Relaxed structures from a DFT study of these cases:
- (benzene)(1,3-cyclohexadiene)ruthenium adsorbed on amorphous MoO3 with 4.1 OH per nm² (a model of molybdenum's native oxide)
- the reaction Ru(C6H6)(chd) → C12H13Ru* + H* (by C-H scission; Ru(C6H6)(chd) = (benzene)(1,3-cyclohexadiene)ruthenium) on amorphous MoO3 with 4.1 OH per nm² (a model of molybdenum's native oxide)
- the reaction O-H* + Ru(C6H6)(chd) → O-Ru(C6H6)(chd·H)* (Ru(C6H6)(chd) = (benzene)(1,3-cyclohexadiene)ruthenium) on amorphous MoO3 with 4.1 OH per nm² (a model of molybdenum's native oxide)
- the reaction Ru(C6H6)(chd) → Ru(C6H6)* + chd (Ru(C6H6)(chd) = (benzene)(1,3-cyclohexadiene)ruthenium) on amorphous MoO3 with 4.1 OH per nm² (a model of molybdenum's native oxide)
- the reaction O-H* + Ru(C6H6)(chd) → O-Ru(chd)(C6H6·H)* (Ru(C6H6)(chd) = (benzene)(1,3-cyclohexadiene)ruthenium) on amorphous MoO3 with 4.1 OH per nm² (a model of molybdenum's native oxide)

They can include metastable forms and reference structures, such as a clean host or a free molecule. Learned potentials proposed many of the starting structures, and made any amorphous part.

A slab (C12H20Mo24O75Ru), relaxed in r2SCAN+rVV10 with the first 43 atoms held:
132
Lattice="13 0 0 -6.5 11.2583 0 0 0 35" pbc="T T F"
O -2.151 4.494 6
O -0.95 9.185 7.228
O 8.567 1.091 7.396
Mo -2.117 4.834 7.626
O -1.539 6.527 7.747
O 6.435 5.624 7.984
O 9.152 5.327 8.115
O -0.499 4.087 8.322
O 10.257 3.019 8.429
O 5.813 8.746 8.506
O 2.169 2.164 8.592
O 3.189 4.625 8.637
Mo -1.074 8.255 8.609
O 0.763 7.199 8.722
Mo 8.963 1.84 8.828
O 2.924 8.847 8.979
O 7.749 3.328 9.081
Mo 7.602 5.463 9.164
O -2.623 8.65 9.317
O 4.824 2.537 9.488
Mo 2.947 3.269 9.6
O 0.022 9.267 9.84
O 9.829 0.616 9.915
O -0.38 1.605 9.936
O 7.693 7.056 9.885
Mo 1.635 8.255 9.87
Mo -0.291 3.282 9.985
O -5.095 9.765 10.029
O 7.378 1.193 10.089
Mo 6.277 8.704 10.109
O -2.503 11.09 10.23
Mo 6.331 2.698 10.397
O 1.331 3.843 10.587
O 6.424 4.612 10.554
O -1.199 6.78 10.633
O 5.244 7.024 10.683
O 5.21 9.742 10.908
Mo -3.538 9.984 10.949
O 9.081 5.018 10.977
O -1.529 3.874 11.064
O 2.178 7.141 11.236
O 3.85 4.557 11.278
O 2.118 9.838 11.312
O 3.04 2.056 11.466
Mo 9.002 0.254 11.603
O 9.112 2.442 11.685
Mo 4.894 5.77 11.907
O 5.966 2.416 12.048
O -2.684 8.618 11.995
Mo 9.676 4.043 12.271
Mo -1.51 7.231 12.264
O -4.099 10.897 12.346
O 7.214 8.263 12.362
O 10.264 0.179 12.727
O 7.537 0.505 12.806
O -2.163 5.745 12.94
O 0.126 7.705 12.857
O 0.823 1.991 13.008
Mo 2.758 1.685 13.139
O 6.101 5.136 13.088
O 3.875 6.65 13.113
Mo 1.884 6.809 13.138
O 1.363 5.253 13.396
O 11.113 3.11 13.523
O 4.509 0.744 13.643
O 8.583 4.355 13.589
O 3.254 3.094 13.909
Mo 6.275 1.129 13.987
Mo 7.144 8.342 14.094
Mo -0.514 2.269 14.244
H 3.435 10.566 14.158
O -1.917 8.004 14.524
O 6.584 2.742 14.648
O 5.721 9.244 14.631
O 2.117 7.872 14.776
O -4.465 9.131 14.814
O 2.105 0.746 14.924
O 11.915 0.739 14.93
Mo 6.773 4.73 14.905
O 7.216 6.705 14.877
H 2.875 9.253 14.96
H -2.25 10.756 15.008
O 3.297 10.172 15.051
O 6.563 0.094 15.287
O 0.106 3.242 15.499
H 3.27 5.906 15.615
O 5.399 4.851 15.836
H 0.546 6.996 15.777
H -0.893 4.636 15.879
O -2.496 10.406 15.89
H 8.518 6.801 15.971
C 1.605 7.222 15.969
H 1.821 5.044 16.103
O -1.601 5.273 16.115
Mo -2.526 8.364 16.09
O 8.16 4.513 16.229
Mo 5.013 10.42 16.209
C 2.407 5.954 16.281
O -3.651 6.866 16.496
Mo -4.383 11.078 16.451
O 6.852 10.635 16.695
O 10.334 2.822 16.804
Mo 9.884 4.49 16.914
H 1.34 9.189 16.932
H 10.584 1.349 17.13
C 1.675 8.175 17.142
O -1.261 8.132 17.161
O 4.577 8.988 17.152
O 10.716 0.357 17.325
O -3.893 9.34 17.45
O 2.42 0.953 17.64
C 2.901 5.98 17.706
H -4.637 8.791 17.72
H 3.607 5.193 17.957
Ru 3.463 7.93 18.268
C 1.367 7.649 18.442
O 9.814 4.859 18.56
C 2.011 6.429 18.743
H 0.767 8.183 19.168
H 6.935 7.065 19.464
H 7.422 9.505 19.502
H 1.958 5.982 19.729
C 6.155 7.778 19.71
C 6.426 9.141 19.719
C 5.414 10.055 20.029
H 5.62 11.118 20
C 4.886 7.296 20.079
H 4.737 6.234 20.227
C 3.873 8.223 20.442
C 4.15 9.61 20.383
H 3.38 10.32 20.659
H 2.978 7.88 20.947

A slab (C12H20Mo24O75Ru), relaxed in r2SCAN+rVV10 with the first 43 atoms held:
132
Lattice="13 0 0 -6.5 11.2583 0 0 0 35" pbc="T T F"
O -2.15 4.494 6
O -0.95 9.185 7.229
O 8.567 1.091 7.396
Mo -2.117 4.834 7.626
O -1.539 6.527 7.747
O 6.435 5.624 7.984
O 9.152 5.327 8.115
O -0.499 4.086 8.322
O 10.257 3.019 8.43
O 5.812 8.746 8.506
O 2.169 2.164 8.592
O 3.189 4.625 8.637
Mo -1.074 8.255 8.609
O 0.763 7.199 8.722
Mo 8.962 1.84 8.828
O 2.924 8.847 8.979
O 7.749 3.328 9.081
Mo 7.602 5.463 9.164
O -2.623 8.65 9.317
O 4.824 2.537 9.488
Mo 2.947 3.269 9.6
O 0.022 9.267 9.84
O 9.829 0.616 9.915
O -0.38 1.605 9.937
O 7.693 7.056 9.885
Mo 1.635 8.255 9.87
Mo -0.29 3.282 9.985
O -5.095 9.765 10.029
O 7.378 1.193 10.089
Mo 6.277 8.704 10.109
O -2.503 11.09 10.23
Mo 6.331 2.698 10.397
O 1.331 3.843 10.587
O 6.424 4.612 10.554
O -1.199 6.78 10.633
O 5.244 7.024 10.683
O 5.21 9.742 10.908
Mo -3.538 9.984 10.949
O 9.081 5.018 10.977
O -1.529 3.874 11.064
O 2.178 7.141 11.236
O 3.85 4.557 11.278
O 2.118 9.838 11.312
O 3.032 2.057 11.466
Mo 9.002 0.255 11.607
O 9.105 2.446 11.685
Mo 4.895 5.771 11.902
O 5.964 2.421 12.05
O -2.673 8.62 11.997
Mo 9.672 4.046 12.276
Mo -1.506 7.227 12.266
O 7.253 8.279 12.349
O -4.097 10.896 12.349
O 10.258 0.182 12.737
O 7.538 0.52 12.811
O -2.151 5.732 12.938
O 0.133 7.697 12.857
O 0.816 1.955 13.031
Mo 2.756 1.68 13.138
O 6.12 5.147 13.068
O 3.876 6.635 13.118
Mo 1.885 6.787 13.126
O 1.354 5.23 13.368
O 11.101 3.049 13.523
O 4.512 0.752 13.638
O 8.591 4.357 13.605
O 3.239 3.093 13.912
Mo 6.273 1.156 13.985
Mo 7.183 8.361 14.084
Mo -0.542 2.196 14.252
H 3.411 10.712 14.306
O -1.892 7.977 14.529
O 5.765 9.266 14.601
O 6.549 2.775 14.652
O 2.141 7.825 14.772
O -4.415 9.119 14.822
O 2.119 0.732 14.926
O 11.905 0.655 14.944
Mo 6.723 4.761 14.906
O 7.215 6.72 14.866
H 2.875 9.395 15.018
H -2.212 10.729 14.988
O 3.235 10.307 15.185
O 6.571 0.128 15.288
O 0.058 3.17 15.515
H 2.929 5.677 15.64
H 0.412 7.215 15.716
O 5.313 4.921 15.783
H -0.981 4.554 15.861
H 8.522 6.819 15.942
C 1.488 7.268 15.928
O -2.438 10.391 15.878
H 1.33 5.076 16.004
O -1.664 5.211 16.111
Mo -2.506 8.355 16.092
O 8.061 4.563 16.268
C 2.044 5.866 16.257
Mo 5.086 10.365 16.276
O -3.666 6.886 16.498
Mo -4.317 11.098 16.465
O 10.169 2.79 16.79
O -6.036 10.634 16.785
Mo 9.805 4.463 16.92
H 1.55 9.267 16.863
C 1.696 8.213 17.086
O 4.618 8.884 17.087
O -1.25 8.095 17.171
H 10.586 1.207 17.27
O 11.048 0.374 17.534
O -3.805 9.37 17.475
O 2.561 1.003 17.612
C 2.442 5.73 17.698
H -4.568 8.848 17.741
H 2.924 4.79 17.958
Ru 3.509 7.531 18.04
H 7.525 7.124 18.251
C 1.419 7.784 18.404
H 5.771 5.446 18.514
O 9.766 4.828 18.571
C 1.782 6.449 18.726
C 6.645 7.39 18.829
C 5.635 6.424 18.96
H 1.062 8.467 19.165
H 7.314 9.367 19.386
C 6.532 8.622 19.459
H 1.702 6.084 19.742
C 4.55 6.657 19.831
H 3.944 5.831 20.177
C 5.38 8.921 20.186
C 4.393 7.954 20.378
H 5.257 9.904 20.621
H 3.556 8.162 21.034

A slab (C12H20Mo24O75Ru), relaxed in r2SCAN+rVV10 with the first 43 atoms held:
132
Lattice="13 0 0 -6.5 11.2583 0 0 0 35" pbc="T T F"
O -2.15 4.494 6
O -0.95 9.185 7.228
O 8.567 1.091 7.396
Mo -2.117 4.834 7.626
O -1.539 6.527 7.747
O 6.435 5.624 7.984
O 9.152 5.327 8.115
O -0.499 4.086 8.322
O 10.257 3.019 8.43
O 5.812 8.746 8.506
O 2.169 2.164 8.592
O 3.189 4.625 8.637
Mo -1.074 8.255 8.609
O 0.763 7.199 8.722
Mo 8.962 1.84 8.828
O 2.924 8.847 8.979
O 7.749 3.328 9.081
Mo 7.602 5.463 9.164
O -2.623 8.65 9.317
O 4.824 2.537 9.488
Mo 2.947 3.269 9.6
O 0.022 9.267 9.84
O 9.829 0.616 9.915
O -0.38 1.605 9.936
O 7.693 7.056 9.885
Mo 1.635 8.255 9.87
Mo -0.29 3.282 9.985
O -5.095 9.765 10.029
O 7.378 1.193 10.089
Mo 6.277 8.704 10.109
O -2.503 11.09 10.23
Mo 6.331 2.698 10.397
O 1.331 3.843 10.587
O 6.424 4.612 10.554
O -1.199 6.78 10.633
O 5.244 7.024 10.683
O 5.21 9.742 10.908
Mo -3.538 9.984 10.949
O 9.081 5.018 10.977
O -1.529 3.874 11.064
O 2.178 7.141 11.236
O 3.85 4.557 11.278
O 2.118 9.838 11.312
O 2.963 2.057 11.427
Mo 9.042 0.251 11.624
O 9.072 2.445 11.7
Mo 4.874 5.791 11.908
O -2.724 8.559 11.995
O 5.961 2.367 12.057
Mo 9.683 4.041 12.271
Mo -1.502 7.217 12.263
O -4.119 10.86 12.348
O 7.057 8.317 12.51
O 10.36 0.184 12.648
O 0.153 7.82 12.742
O 7.61 0.512 12.936
O -2.076 5.682 12.905
Mo 2.743 1.676 13.12
O 0.771 1.777 13.11
O 6.112 5.216 13.073
O 3.887 6.742 13.098
Mo 2.008 7.344 13.225
O 4.502 0.82 13.418
O 11.067 2.974 13.511
O 8.631 4.415 13.607
Mo 6.215 1.277 13.792
O 3.125 3.129 13.872
O 1.543 6.073 14.226
Mo 7.136 8.355 14.234
O 2.361 8.731 14.187
Mo -0.621 2.058 14.27
O 6.582 2.859 14.547
O -1.879 7.76 14.49
O -4.406 9.12 14.798
Mo 6.74 4.717 14.898
O 7.266 6.705 14.937
O 11.844 0.528 15
O 2.459 0.678 14.981
O 5.75 9.224 15.034
O 6.227 0.348 15.405
H 3.058 9.529 15.359
O 0.018 3.016 15.526
H -0.915 10.858 15.542
O 5.32 4.93 15.739
H -0.91 4.425 15.883
O -2.188 10.052 15.948
H 8.555 6.691 16.034
O -1.635 5.053 16.097
Mo -2.363 8.112 16.107
O 3.365 9.964 16.219
O 8.069 4.438 16.274
H 1.617 7.737 16.423
Mo -3.804 10.944 16.415
O -3.584 6.664 16.509
Mo 5.527 10.418 16.62
O 10.198 2.646 16.675
O -5.713 10.772 16.777
H 1.097 11.087 16.778
Mo 9.817 4.337 16.873
H 3.245 7.433 17.05
H 10.875 1.402 17.137
O -1.055 7.74 17.093
C 2.306 7.954 17.24
C 2.545 9.467 17.267
O -3.741 9.104 17.443
C 1.315 10.263 17.444
O 11.298 0.557 17.547
O 3.18 0.747 17.62
H -4.545 8.635 17.691
O 5.371 9.204 17.799
H 3.237 9.551 18.243
H 1.02 6.714 18.437
C 0.381 9.739 18.364
H -0.571 10.23 18.531
O 9.806 4.575 18.554
C 1.696 7.563 18.58
H 9.776 2.078 19.09
C 0.89 8.696 19.185
H 2.472 7.244 19.281
Ru 2.113 10.483 19.396
H 7.338 1.876 19.619
C 9.43 1.327 19.787
H 11.34 0.364 19.966
C 8.054 1.214 20.091
H 0.294 8.424 20.052
C 10.316 0.372 20.313
C 7.606 0.225 21.015
H 6.548 0.128 21.223
C 3.382 10.627 21.228
H 4.082 9.893 21.6
C 2.027 10.578 21.604
H 1.672 9.801 22.269

A slab (C12H20Mo24O75Ru), relaxed in r2SCAN+rVV10 with the first 43 atoms held:
132
Lattice="13 0 0 -6.5 11.2583 0 0 0 35" pbc="T T F"
O -2.15 4.494 6
O -0.95 9.185 7.228
O 8.567 1.091 7.396
Mo -2.117 4.834 7.626
O -1.539 6.527 7.747
O 6.435 5.624 7.984
O 9.152 5.327 8.115
O -0.499 4.086 8.322
O 10.257 3.019 8.43
O 5.812 8.746 8.506
O 2.169 2.164 8.592
O 3.189 4.625 8.637
Mo -1.074 8.255 8.609
O 0.763 7.199 8.722
Mo 8.962 1.84 8.828
O 2.924 8.847 8.979
O 7.749 3.328 9.081
Mo 7.602 5.463 9.164
O -2.623 8.65 9.317
O 4.824 2.537 9.488
Mo 2.947 3.269 9.6
O 0.022 9.267 9.84
O 9.829 0.616 9.915
O -0.38 1.605 9.936
O 7.693 7.056 9.885
Mo 1.635 8.255 9.87
Mo -0.29 3.282 9.985
O -5.095 9.765 10.029
O 7.378 1.193 10.089
Mo 6.277 8.704 10.109
O -2.503 11.09 10.23
Mo 6.331 2.698 10.397
O 1.331 3.843 10.587
O 6.424 4.612 10.554
O -1.199 6.78 10.633
O 5.244 7.024 10.683
O 5.21 9.742 10.908
Mo -3.538 9.984 10.949
O 9.081 5.018 10.977
O -1.529 3.874 11.064
O 2.178 7.141 11.236
O 3.85 4.557 11.278
O 2.118 9.838 11.312
O 2.961 2.045 11.436
Mo 9.054 0.248 11.618
O 9.097 2.441 11.684
Mo 4.87 5.789 11.906
O -2.72 8.559 11.999
O 6.037 2.469 12.077
Mo 9.665 4.04 12.276
Mo -1.506 7.218 12.263
O -4.114 10.868 12.339
O 7.085 8.315 12.488
O 10.351 0.175 12.667
O 0.158 7.821 12.734
O 7.591 0.532 12.869
O -2.111 5.694 12.905
O 0.722 1.9 13.055
O 6.089 5.184 13.081
O 3.888 6.744 13.087
Mo 2.679 1.702 13.151
Mo 2 7.358 13.221
O 4.597 0.861 13.352
O 11.028 3.037 13.544
O 8.569 4.383 13.592
Mo 6.237 1.227 13.844
O 3.158 3.141 13.874
O 1.557 6.096 14.243
Mo 7.159 8.373 14.213
O 2.377 8.749 14.167
Mo -0.633 2.133 14.268
O -1.835 7.761 14.48
O 6.53 2.786 14.637
O 2.478 0.681 14.84
O -4.361 9.083 14.781
Mo 6.73 4.749 14.903
O 7.237 6.717 14.928
O 11.828 0.595 14.957
O 5.789 9.285 14.977
O 6.346 0.11 15.269
H 3.086 9.54 15.35
O 0.009 3.072 15.539
H -0.97 10.75 15.515
O 5.328 4.935 15.776
H -0.904 4.463 15.922
O -2.122 10.096 15.882
H 8.565 6.758 16.047
O -1.624 5.097 16.145
Mo -2.33 8.171 16.082
O 3.399 9.969 16.208
O 8.073 4.478 16.259
H 1.594 7.789 16.382
Mo -3.762 11.025 16.406
O -3.574 6.736 16.516
Mo 5.566 10.475 16.578
O 10.185 2.699 16.702
O -5.704 10.903 16.668
Mo 9.817 4.386 16.893
H 3.231 7.417 16.944
H 1.187 11.136 16.885
H 10.883 1.423 17.138
O -1.036 7.798 17.086
C 2.313 7.955 17.184
C 2.597 9.458 17.261
O -3.689 9.215 17.422
O 11.308 0.584 17.533
O 3.248 0.902 17.52
C 1.395 10.282 17.512
H -4.497 8.761 17.683
O 5.48 9.235 17.749
H 3.321 9.487 18.216
H 1.031 6.699 18.368
C 0.471 9.742 18.433
C 1.731 7.525 18.524
O 9.785 4.634 18.571
H -0.464 10.249 18.646
H 9.834 2.022 19.214
H 2.519 7.161 19.19
C 0.971 8.652 19.195
Ru 2.25 10.394 19.447
H 11.492 0.305 19.889
C 9.555 1.229 19.896
H 7.443 1.728 19.906
H 0.391 8.361 20.066
C 10.496 0.27 20.306
C 8.206 1.062 20.289
C 7.847 0.014 21.187
C 3.646 10.467 21.192
H 4.387 9.729 21.467
H 0.308 11.137 21.463
C 2.327 10.363 21.666
H 2.039 9.546 22.313

A slab (C12H20Mo24O75Ru), relaxed in r2SCAN+rVV10 with the first 43 atoms held:
132
Lattice="13 0 0 -6.5 11.2583 0 0 0 35" pbc="T T F"
O -2.15 4.494 6
O -0.95 9.185 7.228
O 8.567 1.091 7.396
Mo -2.117 4.834 7.626
O -1.539 6.527 7.747
O 6.435 5.624 7.984
O 9.152 5.327 8.115
O -0.499 4.086 8.322
O 10.257 3.019 8.43
O 5.812 8.746 8.506
O 2.169 2.164 8.592
O 3.189 4.625 8.637
Mo -1.074 8.255 8.609
O 0.763 7.199 8.722
Mo 8.962 1.84 8.828
O 2.924 8.847 8.979
O 7.749 3.328 9.081
Mo 7.602 5.463 9.164
O -2.623 8.65 9.317
O 4.824 2.537 9.488
Mo 2.947 3.269 9.6
O 0.022 9.267 9.84
O 9.829 0.616 9.915
O -0.38 1.605 9.936
O 7.693 7.056 9.885
Mo 1.635 8.255 9.87
Mo -0.29 3.282 9.985
O -5.095 9.765 10.029
O 7.378 1.193 10.089
Mo 6.277 8.704 10.109
O -2.503 11.09 10.23
Mo 6.331 2.698 10.397
O 1.331 3.843 10.587
O 6.424 4.612 10.554
O -1.199 6.78 10.633
O 5.244 7.024 10.683
O 5.21 9.742 10.908
Mo -3.538 9.984 10.949
O 9.081 5.018 10.977
O -1.529 3.874 11.064
O 2.178 7.141 11.236
O 3.85 4.557 11.278
O 2.118 9.838 11.312
O 2.958 2.042 11.449
Mo 9.052 0.248 11.622
O 9.102 2.445 11.684
Mo 4.878 5.782 11.9
O -2.714 8.565 12.003
O 6.039 2.49 12.071
Mo 9.666 4.04 12.277
Mo -1.504 7.219 12.258
O -4.117 10.859 12.345
O 7.107 8.322 12.495
O 10.355 0.177 12.666
O 0.155 7.805 12.752
O 7.602 0.541 12.863
O -2.115 5.703 12.907
O 0.752 1.857 13.1
O 6.094 5.174 13.079
O 3.895 6.731 13.087
Mo 2.713 1.683 13.159
Mo 1.987 7.272 13.229
O 4.608 0.824 13.316
O 11.053 3.032 13.523
O 8.581 4.378 13.606
Mo 6.24 1.192 13.874
O 3.191 3.124 13.879
O 1.525 5.913 14.105
Mo 7.185 8.375 14.218
Mo -0.626 2.13 14.279
O 2.323 8.572 14.314
O -1.852 7.761 14.494
O 6.49 2.777 14.652
O -4.316 9.043 14.802
O 2.541 0.671 14.869
Mo 6.694 4.73 14.902
O 7.212 6.715 14.922
O 11.806 0.616 15.002
O 5.839 9.321 14.981
O 6.35 0.113 15.24
H 3.103 9.427 15.423
O 0.01 3.097 15.532
H -1.236 10.535 15.565
H -0.948 4.494 15.788
O 5.307 4.949 15.789
O -1.713 5.09 15.964
H 8.473 6.719 16.006
O -2.065 10.065 15.972
Mo -2.402 8.082 16.087
O 8.03 4.418 16.273
O 3.456 9.878 16.252
O -3.671 6.701 16.494
H 0.892 10.295 16.453
Mo -3.744 11.057 16.465
O 10.186 2.659 16.643
Mo 5.611 10.485 16.599
O -5.687 11.019 16.676
Mo 9.803 4.344 16.815
H 2.324 7.348 16.992
O -1.154 7.615 17.102
H 10.868 1.345 17.151
C 1.287 9.779 17.317
O -3.702 9.215 17.42
C 2.718 9.407 17.366
O 11.272 0.528 17.592
O 3.301 0.911 17.587
H 3.952 7.644 17.631
C 2.905 7.925 17.714
H -4.526 8.793 17.688
O 5.643 9.237 17.758
H 7.775 2.294 17.869
H 3.244 9.944 18.289
C 0.489 9.248 18.356
H -0.571 9.456 18.403
O 9.852 4.622 18.487
H 5.803 1.064 18.826
C 7.87 1.744 18.797
H 9.987 2.057 18.97
C 2.381 7.738 19.132
Ru 1.751 10.773 19.12
C 6.758 1.056 19.34
H 2.029 6.71 19.266
C 9.116 1.607 19.421
C 1.225 8.676 19.428
H 3.185 7.894 19.857
H 0.68 8.469 20.344
C 6.897 0.325 20.558
C 9.265 0.855 20.624
H -0.454 11.04 20.949
H 10.249 0.737 21.057
C 8.15 0.258 21.227
H 1.754 10.939 22.136
